Relaxed structures: Fd-3m ZrW2(110) on Pm-3n Cr3Si(110)

2 cells of ZrW2(110) on 3 of Cr3Si(110), with [001] along [1-11]; the film is strained by +1.7% and +1.7% in the plane and −1.1% along its normal. The learned potential PET-MAD placed the film on the substrate, for up to three pairs of terminations. DFT then relaxed up to 6 Å on each side of the interface, with the rest of the substrate held and the rest of the film rigid, and the same atoms of each slab alone.

The interface (72 Cr, 24 Si, 40 W and 20 Zr atoms), relaxed in r2SCAN+rVV10:
156
Lattice="4.4659 6.3158 0 -8.9318 6.3158 0 0 0 38.4" pbc="T T F"
Si -2.229 3.178 6.994
Si 2.236 3.178 6.994
Si -4.462 6.297 6.993
Si 0.004 6.297 6.993
Si -2.229 9.493 6.994
Si -4.462 12.612 6.993
Cr -4.463 3.904 7.674
Cr 0.003 3.904 7.674
Cr -6.696 5.572 7.676
Cr -2.23 5.572 7.676
Cr 2.236 5.572 7.676
Cr -4.463 10.22 7.674
Cr -1.114 1.579 8.506
Cr 1.115 1.581 8.506
Cr -5.58 7.895 8.506
Cr -3.35 7.896 8.506
Cr -1.114 7.895 8.506
Cr 1.115 7.896 8.506
Cr -2.233 4.001 9.265
Cr 2.233 4.001 9.265
Cr -4.466 5.474 9.263
Cr 0 5.474 9.263
Cr -2.233 10.316 9.265
Cr -4.466 11.79 9.263
Si -4.465 3.162 10.062
Si 0.001 3.162 10.062
Si -6.699 6.313 10.061
Si -2.233 6.313 10.061
Si 2.232 6.313 10.061
Si -4.465 9.478 10.062
Cr -0.001 0.798 10.841
Cr -2.233 2.359 10.841
Cr -4.467 7.114 10.841
Cr -0.001 7.114 10.841
Cr -6.699 8.675 10.841
Cr -2.233 8.675 10.841
Cr -5.582 4.737 11.638
Cr -3.351 4.736 11.638
Cr -1.116 4.737 11.638
Cr 1.115 4.736 11.638
Cr 3.35 4.737 11.638
Cr -3.351 11.052 11.638
Cr 0 2.368 12.415
Cr -6.699 7.105 12.415
Cr -2.233 7.105 12.415
Cr 2.233 7.105 12.415
Cr -4.466 8.684 12.415
Cr 0 8.684 12.415
Si 0 0 13.204
Si -2.233 3.158 13.204
Si 2.233 3.158 13.204
Si -4.466 6.316 13.204
Si 0 6.316 13.204
Si -2.233 9.474 13.204
Cr -4.467 3.952 14.017
Cr 0.008 3.953 14.003
Cr -6.702 5.521 14.004
Cr -2.233 5.513 13.996
Cr 2.235 5.522 14.01
Cr -4.473 10.28 14.01
Cr -1.128 1.57 14.783
Cr -7.82 7.878 14.783
Cr -5.58 7.89 14.776
Cr -3.353 7.9 14.772
Cr -1.101 7.909 14.787
Cr 1.115 7.903 14.797
Cr -2.258 3.918 15.592
Cr 2.236 3.93 15.578
Cr -4.466 5.526 15.573
Cr 0.021 5.534 15.575
Cr -2.229 10.255 15.608
Cr -4.479 11.854 15.607
Si -0.016 3.087 16.322
Si -6.699 6.303 16.33
Si -2.229 6.364 16.311
Si -4.456 9.457 16.342
Si 2.248 6.364 16.409
Si -0.005 9.47 16.418
Cr -4.438 7.121 17.238
Cr 0.022 7.143 17.245
Cr -6.717 8.628 17.152
Cr -2.212 8.672 17.228
Cr 0.007 0.826 17.335
Cr -2.252 2.409 17.385
Cr -1.094 4.779 17.699
Cr -3.45 4.848 17.843
Cr 1.167 4.629 17.86
Cr -5.581 11.005 17.875
Cr -5.594 4.744 18.026
Cr -3.418 11.105 18.002
Cr -0.296 2.646 18.748
Cr -6.593 6.767 18.679
Cr -2.151 6.989 18.707
Cr -4.579 8.837 18.679
Cr 2.595 6.764 18.882
Cr 0.087 8.755 18.867
W 0.392 6.075 19.554
W -2.436 9.378 19.744
W -6.89 8.66 19.804
W -2.154 4.763 19.871
W -0.192 0.9 20.825
W -2.495 2.322 20.88
W -4.706 4.018 20.945
W -6.899 5.653 20.857
Zr -4.226 7.161 20.923
Zr -5.166 10.496 20.951
Zr 0.217 3.943 21.289
Zr -0.995 7.321 21.336
W 1.946 6.389 22.197
W -6.954 7.98 22.346
W -2.566 4.794 22.394
W -2.518 9.61 22.355
Zr -5.317 5.621 23.625
W -4.761 8.799 23.64
Zr -4.192 11.952 23.61
Zr -0.89 2.39 23.655
W 1.972 4.068 23.669
W -0.29 5.605 23.728
W -2.565 7.201 23.717
Zr 0.282 8.793 23.681
W -2.529 4.829 24.992
W 1.937 6.407 24.991
W -6.995 7.986 24.992
W -2.529 9.565 24.991
W -0.295 0.88 26.321
W -2.526 2.459 26.321
W -4.761 4.038 26.321
Zr 0.265 4.041 26.322
W -6.992 5.617 26.321
Zr -4.201 7.199 26.322
Zr -0.854 7.196 26.321
Zr -5.32 10.353 26.321
W -2.525 4.831 27.635
W 1.937 6.405 27.636
W -6.991 7.989 27.635
W -2.529 9.563 27.636
Zr -0.867 2.435 28.981
W 1.942 4.037 29.014
Zr -5.333 5.593 28.981
W -0.294 5.616 29.012
W -2.524 7.195 29.014
W -4.76 8.774 29.012
Zr 0.28 8.795 28.979
Zr -4.185 11.953 28.979
W -2.522 4.829 30.369
W 1.941 6.402 30.365
W -6.988 7.987 30.369
W -2.525 9.56 30.365
Zr 0.231 3.996 31.439
Zr -4.235 7.154 31.439
Zr -0.818 7.24 31.439
Zr -5.284 10.398 31.439
W -0.288 0.877 31.465
W -2.518 2.457 31.462
W -4.754 4.035 31.465
W -6.984 5.614 31.462

The strained slab of Fd-3m ZrW2(110) alone (40 W and 20 Zr atoms), relaxed in r2SCAN+rVV10:
60
Lattice="4.4659 6.3158 0 -8.9318 6.3158 0 0 0 25.6" pbc="T T F"
W -2.452 4.849 7.01
W 1.986 6.386 7.01
W -6.918 8.007 7.01
W -2.48 9.544 7.01
W -0.233 0.881 8.092
W -2.466 2.459 8.092
W -4.699 4.038 8.092
W -6.932 5.617 8.092
Zr 0.329 4.044 8.196
Zr -4.136 7.202 8.196
Zr -0.795 7.191 8.196
Zr -5.261 10.348 8.196
W -2.462 4.833 9.454
W 1.997 6.402 9.454
W -6.928 7.991 9.454
W -2.469 9.56 9.454
Zr -0.794 2.455 10.778
W 2 4.038 10.82
Zr -5.26 5.613 10.778
W -0.233 5.617 10.82
W -2.466 7.196 10.82
W -4.699 8.775 10.82
Zr 0.328 8.779 10.778
Zr -4.138 11.937 10.778
W -2.466 4.828 12.119
W 1.999 6.407 12.119
W -6.932 7.986 12.119
W -2.466 9.565 12.119
W -0.232 0.88 13.448
W -2.464 2.459 13.448
W -4.698 4.038 13.448
Zr 0.327 4.04 13.449
W -6.93 5.617 13.448
Zr -4.139 7.198 13.449
Zr -0.791 7.195 13.448
Zr -5.257 10.353 13.448
W -2.463 4.83 14.763
W 1.999 6.404 14.764
W -6.929 7.988 14.763
W -2.467 9.562 14.764
Zr -0.804 2.434 16.109
W 2.004 4.036 16.141
Zr -5.27 5.592 16.109
W -0.232 5.615 16.139
W -2.461 7.194 16.141
W -4.697 8.773 16.139
Zr 0.343 8.794 16.107
Zr -4.123 11.952 16.107
W -2.459 4.828 17.497
W 2.004 6.401 17.493
W -6.925 7.986 17.497
W -2.462 9.559 17.493
W -0.225 0.877 18.592
W -2.455 2.456 18.59
W -4.691 4.034 18.592
Zr 0.294 3.995 18.566
W -6.921 5.614 18.59
Zr -4.172 7.153 18.566
Zr -0.755 7.24 18.567
Zr -5.221 10.398 18.567

The interface (72 Cr, 24 Si, 40 W and 20 Zr atoms), relaxed in r2SCAN+rVV10:
156
Lattice="4.4659 6.3158 0 -8.9318 6.3158 0 0 0 38.4" pbc="T T F"
Si 0.005 0.022 6.78
Si -4.461 6.337 6.78
Si 0.005 6.337 6.78
Cr -6.694 5.737 7.571
Cr -2.228 5.737 7.571
Cr 2.238 5.737 7.571
Cr -4.471 3.993 7.652
Cr -0.005 3.993 7.652
Cr -4.471 10.309 7.652
Cr -1.065 1.568 8.405
Cr 1.067 1.567 8.407
Cr -5.531 7.883 8.405
Cr -3.399 7.883 8.407
Cr -1.065 7.883 8.405
Cr 1.067 7.883 8.407
Cr -2.233 3.98 8.965
Cr 2.233 3.98 8.965
Cr -2.233 10.295 8.965
Cr -4.467 5.469 9.077
Cr -0.001 5.469 9.077
Cr -4.467 11.785 9.077
Si -4.466 3.174 9.943
Si 0 3.174 9.943
Si -6.698 6.306 9.934
Si -2.232 6.306 9.934
Si 2.233 6.306 9.934
Si -4.466 9.49 9.943
Cr 0 0.812 10.724
Cr -2.233 2.378 10.669
Cr -4.466 7.127 10.724
Cr 0 7.127 10.724
Cr -6.699 8.694 10.669
Cr -2.233 8.694 10.669
Cr -5.588 4.738 11.481
Cr -3.345 4.737 11.48
Cr -1.122 4.738 11.481
Cr 1.121 4.737 11.48
Cr 3.344 4.738 11.481
Cr -3.345 11.053 11.48
Cr 0 2.368 12.264
Cr -6.699 7.105 12.264
Cr -2.233 7.105 12.264
Cr 2.233 7.105 12.264
Cr -4.466 8.684 12.264
Cr 0 8.684 12.264
Si 0 0 13.053
Si -2.233 3.158 13.053
Si 2.233 3.158 13.053
Si -4.466 6.316 13.053
Si 0 6.316 13.053
Si -2.233 9.474 13.053
Cr -4.465 3.959 13.875
Cr -0.004 3.952 13.851
Cr -6.691 5.524 13.87
Cr -2.239 5.522 13.865
Cr 2.232 5.519 13.854
Cr -4.458 10.274 13.866
Cr -1.117 1.573 14.631
Cr -7.81 7.892 14.643
Cr -5.574 7.897 14.646
Cr -3.353 7.9 14.638
Cr -1.112 7.902 14.647
Cr 1.099 7.899 14.639
Cr -2.246 3.932 15.432
Cr 2.238 3.954 15.404
Cr -4.473 5.534 15.437
Cr -0.006 5.533 15.385
Cr -4.455 11.85 15.428
Cr -2.216 10.274 15.45
Si -0.012 3.11 16.208
Si -6.694 6.335 16.245
Si -2.264 6.342 16.227
Si 2.256 6.339 16.209
Si -4.448 9.485 16.219
Si -4.466 3.168 16.284
Cr -2.251 2.292 17.047
Cr 0.001 7.038 17.011
Cr -4.464 7.135 17.049
Cr -2.217 8.628 17.049
Cr -6.702 8.661 17.034
Cr -0.01 0.809 17.087
Cr -1.109 4.749 17.631
Cr 1.103 4.743 17.633
Cr -3.381 4.835 17.845
Cr 3.381 4.789 17.754
Cr -3.387 11.14 17.811
Cr -5.547 4.849 17.885
Cr -0.001 2.389 18.643
Cr -0.011 8.464 18.591
Cr -4.478 8.781 18.562
Cr 2.07 6.901 18.744
Cr -6.749 7.08 18.653
Cr -2.074 7.004 18.752
Si -2.182 3.297 19.197
Si -2.306 9.598 19.228
Si 2.253 3.345 19.256
W 4.43 6.285 19.747
W -4.471 6.763 19.803
W 0.009 4.639 19.912
W -4.44 3.73 20.167
W -4.508 9.91 20.901
W 2.276 5.312 21.131
W 0.094 6.983 21.08
Zr -6.406 5.268 21.236
Zr -2.558 5.299 21.318
W -2.232 8.302 21.252
Zr -1.589 2.063 21.403
Zr -7.338 8.321 21.369
W -4.494 7.586 22.461
W -4.501 12.32 22.511
W 0.063 4.489 22.567
W 0.014 9.185 22.592
Zr -6.125 9.981 23.82
Zr -2.821 9.952 23.824
W 0.019 2.079 23.909
W -2.205 3.696 23.903
W -4.455 5.256 23.867
W -6.689 6.798 23.877
Zr -1.634 6.836 23.862
Zr 1.704 6.808 23.869
W 0.016 4.454 25.193
W -4.449 7.611 25.193
W 0.017 9.191 25.193
W -4.449 12.348 25.193
Zr -1.656 2.087 26.523
Zr -6.122 5.245 26.523
Zr -2.775 5.242 26.522
W 2.25 5.242 26.522
W 0.019 6.822 26.522
Zr -7.24 8.399 26.522
W -2.216 8.4 26.522
W -4.447 9.979 26.522
W 0.016 4.451 27.838
W -4.45 7.609 27.838
W 0.02 9.193 27.837
W -4.446 12.351 27.837
W 0.021 2.083 29.215
W -2.215 3.662 29.213
W -4.444 5.241 29.215
W -6.681 6.82 29.213
Zr -1.64 6.841 29.181
Zr 1.678 6.797 29.183
Zr -6.106 9.999 29.181
Zr -2.788 9.955 29.183
W 0.021 4.448 30.567
W -4.445 7.606 30.567
W 0.024 9.191 30.571
W -4.442 12.349 30.571
Zr -1.689 2.042 31.64
Zr -6.155 5.2 31.64
Zr -2.738 5.287 31.641
Zr -7.204 8.444 31.641
W 2.257 5.239 31.666
W 0.028 6.819 31.664
W -2.208 8.397 31.666
W -4.438 9.976 31.664

The interface (72 Cr, 24 Si, 40 W and 20 Zr atoms), relaxed in r2SCAN+rVV10:
156
Lattice="4.4659 6.3158 0 -8.9318 6.3158 0 0 0 38.4" pbc="T T F"
Si -2.229 3.178 6.726
Si 2.236 3.178 6.726
Si -4.462 6.297 6.725
Si 0.004 6.297 6.725
Si -2.229 9.493 6.726
Si -4.462 12.612 6.725
Cr -4.463 3.904 7.406
Cr 0.003 3.904 7.406
Cr -6.696 5.572 7.408
Cr -2.23 5.572 7.408
Cr 2.236 5.572 7.408
Cr -4.463 10.22 7.406
Cr -1.114 1.579 8.238
Cr 1.115 1.581 8.238
Cr -5.58 7.895 8.238
Cr -3.35 7.896 8.238
Cr -1.114 7.895 8.238
Cr 1.115 7.896 8.238
Cr -2.233 4.001 8.997
Cr 2.233 4.001 8.997
Cr -4.466 5.474 8.995
Cr 0 5.474 8.995
Cr -2.233 10.316 8.997
Cr -4.466 11.79 8.995
Si -4.465 3.162 9.794
Si 0.001 3.162 9.794
Si -6.699 6.313 9.793
Si -2.233 6.313 9.793
Si 2.232 6.313 9.793
Si -4.465 9.478 9.794
Cr -0.001 0.798 10.573
Cr -2.233 2.359 10.573
Cr -4.467 7.114 10.573
Cr -0.001 7.114 10.573
Cr -6.699 8.675 10.573
Cr -2.233 8.675 10.573
Cr -5.582 4.737 11.37
Cr -3.351 4.736 11.37
Cr -1.116 4.737 11.37
Cr 1.115 4.736 11.37
Cr 3.35 4.737 11.37
Cr -3.351 11.052 11.37
Cr 0 2.368 12.147
Cr -6.699 7.105 12.147
Cr -2.233 7.105 12.147
Cr 2.233 7.105 12.147
Cr -4.466 8.684 12.147
Cr 0 8.684 12.147
Si 0 0 12.937
Si -2.233 3.158 12.937
Si 2.233 3.158 12.937
Si -4.466 6.316 12.937
Si 0 6.316 12.937
Si -2.233 9.474 12.937
Cr -4.467 3.946 13.719
Cr -6.708 5.515 13.73
Cr -2.227 5.513 13.731
Cr 2.245 5.538 13.748
Cr -4.47 10.279 13.738
Cr 0.01 3.948 13.761
Cr -1.108 1.595 14.54
Cr 1.113 1.596 14.522
Cr -5.578 7.891 14.507
Cr -3.357 7.88 14.505
Cr -1.117 7.881 14.499
Cr 1.126 7.892 14.517
Cr -2.221 3.934 15.301
Cr 2.23 3.978 15.319
Cr -4.47 5.506 15.286
Cr 0.024 5.524 15.294
Cr -2.226 10.209 15.345
Cr -4.479 11.904 15.377
Si -6.727 6.248 16.047
Si -0.017 9.444 16.046
Si -2.227 6.335 16.064
Si -4.438 9.512 16.064
Si -0.001 3.13 16.208
Si 2.259 6.392 16.154
Cr -6.643 8.654 16.779
Cr -4.479 7.034 16.898
Cr -0.011 7.115 16.941
Cr -2.247 2.42 17.025
Cr -2.254 8.609 16.969
Cr 0.047 0.854 17.124
Cr -3.434 4.724 17.534
Cr -1.077 4.835 17.579
Cr -5.536 4.687 17.708
Cr 1.056 4.844 17.665
Cr -5.506 11.14 17.742
Cr -3.352 10.996 17.822
Cr -6.661 6.85 18.319
Cr -4.472 8.674 18.285
Cr -0.057 8.667 18.346
Cr 2.275 7.106 18.543
Cr -2.36 6.627 18.556
Cr -6.838 9.034 18.975
W -0.04 6.639 19.793
W -2.213 8.705 19.816
Zr -0.6 3.502 19.894
Zr -3.793 3.86 20.116
W 2.119 5.138 20.074
Zr -8.586 6.753 20.069
Zr -4.885 6.87 20.128
W -4.548 10.079 20.142
W -2.221 6.163 21.233
W 2.132 7.594 21.231
W -2.211 10.887 21.188
W -6.793 9.158 21.378
W -0.085 2.085 22.626
W -2.257 3.69 22.601
W -4.471 5.287 22.629
Zr 0.484 5.258 22.606
Zr -0.597 8.427 22.562
Zr -3.888 8.459 22.648
W -6.748 6.826 22.656
Zr -5.1 11.589 22.666
W -2.253 6.076 23.921
W 2.163 7.633 23.927
W -2.264 10.792 23.929
W -6.758 9.213 23.977
Zr -3.951 3.693 25.27
Zr -0.604 3.691 25.269
W 2.19 5.27 25.269
Zr -5.069 6.848 25.269
W -0.044 6.849 25.269
Zr -8.417 6.851 25.27
W -2.276 8.428 25.269
W -4.51 10.007 25.269
W -2.278 6.06 26.599
W 2.187 7.639 26.599
W -6.744 9.218 26.599
W -2.279 10.797 26.599
W -0.041 2.111 27.924
W -2.274 3.69 27.924
W -4.507 5.269 27.924
W -6.74 6.848 27.924
Zr 0.517 5.272 27.966
Zr -3.948 8.43 27.966
Zr -0.604 8.424 27.966
Zr -5.07 11.582 27.966
W -2.281 6.045 29.271
W 2.2 7.651 29.274
W -6.747 9.203 29.271
W -2.266 10.809 29.274
Zr -3.949 3.689 30.531
Zr -0.596 3.689 30.532
Zr -8.415 6.846 30.531
Zr -5.062 6.847 30.532
W 2.192 5.265 30.656
W -0.039 6.844 30.656
W -2.273 8.422 30.656
W -4.505 10.002 30.656
W -2.303 6.012 31.71
W 2.22 7.679 31.71
W -6.769 9.17 31.71
W -2.246 10.837 31.71

The strained slab of Fd-3m ZrW2(110) alone (40 W and 20 Zr atoms), relaxed in r2SCAN+rVV10:
60
Lattice="4.4659 6.3158 0 -8.9318 6.3158 0 0 0 25.6" pbc="T T F"
Zr -3.966 3.679 7.007
Zr -0.557 3.764 7.007
W 2.204 5.3 7.002
Zr -8.432 6.837 7.007
Zr -5.023 6.921 7.007
W -0.028 6.88 7.002
W -2.262 8.457 7.002
W -4.494 10.038 7.002
W -2.243 6.117 8.165
W 2.185 7.642 8.165
W -6.709 9.275 8.165
W -2.281 10.8 8.165
W -0.03 2.143 9.487
W -2.262 3.722 9.487
W -4.495 5.301 9.487
Zr 0.542 5.319 9.5
W -6.728 6.88 9.487
Zr -0.6 8.44 9.5
Zr -3.924 8.477 9.5
Zr -5.066 11.598 9.5
W -2.265 6.087 10.841
W 2.206 7.673 10.841
W -6.731 9.245 10.841
W -2.26 10.83 10.841
Zr -3.936 3.724 12.152
Zr -0.589 3.721 12.151
W 2.205 5.301 12.151
Zr -8.402 6.882 12.152
Zr -5.055 6.878 12.151
W -0.03 6.879 12.151
W -2.261 8.458 12.151
W -4.496 10.037 12.151
W -2.263 6.091 13.48
W 2.202 7.669 13.48
W -6.729 9.248 13.48
W -2.264 10.827 13.48
W -0.027 2.141 14.805
W -2.259 3.72 14.806
W -4.492 5.299 14.805
Zr 0.532 5.302 14.848
W -6.725 6.878 14.806
Zr -3.934 8.46 14.848
Zr -0.589 8.454 14.848
Zr -5.055 11.612 14.848
W -2.266 6.076 16.153
W 2.215 7.681 16.156
W -6.732 9.233 16.153
W -2.251 10.839 16.156
Zr -3.934 3.719 17.413
Zr -0.581 3.719 17.413
Zr -8.4 6.877 17.413
Zr -5.047 6.877 17.413
W 2.207 5.295 17.538
W -0.025 6.875 17.538
W -2.259 8.453 17.538
W -4.491 10.033 17.538
W -2.288 6.043 18.592
W 2.235 7.709 18.591
W -6.754 9.2 18.592
W -2.231 10.867 18.591
